Relaxed crystal structures

Sr4Mg3Al5 (P63/mmc), relaxed in r2SCAN+rVV10:
{"group": "P6_3/mmc", "cell": {"a": 6.036, "c": 19.798}, "sites": [["Sr", "4e", 0, 0, 0.1021], ["Sr", "4f", "1/3", "2/3", 0.1615], ["Mg", "6g", 0.5, 0, 0], ["Al", "4f", "1/3", "2/3", 0.6414], ["Al", "6h", 0.8356, 0.6712, 0.25]]}

Ca4Mg3Al5 (P63/mmc), relaxed in r2SCAN+rVV10:
{"group": "P6_3/mmc", "cell": {"a": 5.831, "c": 19.044}, "sites": [["Ca", "4e", 0, 0, 0.1005], ["Ca", "4f", "1/3", "2/3", 0.1611], ["Mg", "6g", 0.5, 0, 0], ["Al", "4f", "1/3", "2/3", 0.6359], ["Al", "6h", 0.8367, 0.6734, 0.25]]}

Ba4Mg3Al5 (P63/mmc), relaxed in r2SCAN+rVV10:
{"group": "P6_3/mmc", "cell": {"a": 6.202, "c": 20.67}, "sites": [["Ba", "4e", 0, 0, 0.1054], ["Ba", "4f", "1/3", "2/3", 0.1607], ["Mg", "6g", 0.5, 0, 0], ["Al", "4f", "1/3", "2/3", 0.6467], ["Al", "6h", 0.8313, 0.6626, 0.25]]}

Sr4Ca3Al5 (P63/mmc), relaxed in r2SCAN+rVV10:
{"group": "P6_3/mmc", "cell": {"a": 6.551, "c": 20.228}, "sites": [["Sr", "4e", 0, 0, 0.1212], ["Sr", "4f", "1/3", "2/3", 0.1683], ["Ca", "6g", 0.5, 0, 0], ["Al", "4f", "1/3", "2/3", 0.6392], ["Al", "6h", 0.8104, 0.6208, 0.25]]}

Sr4Mg3Ga5 (P63/mmc), relaxed in r2SCAN+rVV10:
{"group": "P6_3/mmc", "cell": {"a": 5.982, "c": 19.472}, "sites": [["Sr", "4e", 0, 0, 0.1049], ["Sr", "4f", "1/3", "2/3", 0.1627], ["Mg", "6g", 0.5, 0, 0], ["Ga", "4f", "1/3", "2/3", 0.6424], ["Ga", "6h", 0.8365, 0.673, 0.25]]}

Na3Sr4Al5 (P63/mmc), relaxed in r2SCAN+rVV10:
{"group": "P6_3/mmc", "cell": {"a": 6.044, "c": 21.594}, "sites": [["Sr", "4e", 0, 0, 0.112], ["Sr", "4f", "1/3", "2/3", 0.1692], ["Na", "6g", 0.5, 0, 0], ["Al", "4f", "1/3", "2/3", 0.651], ["Al", "6h", 0.8366, 0.6732, 0.25]]}
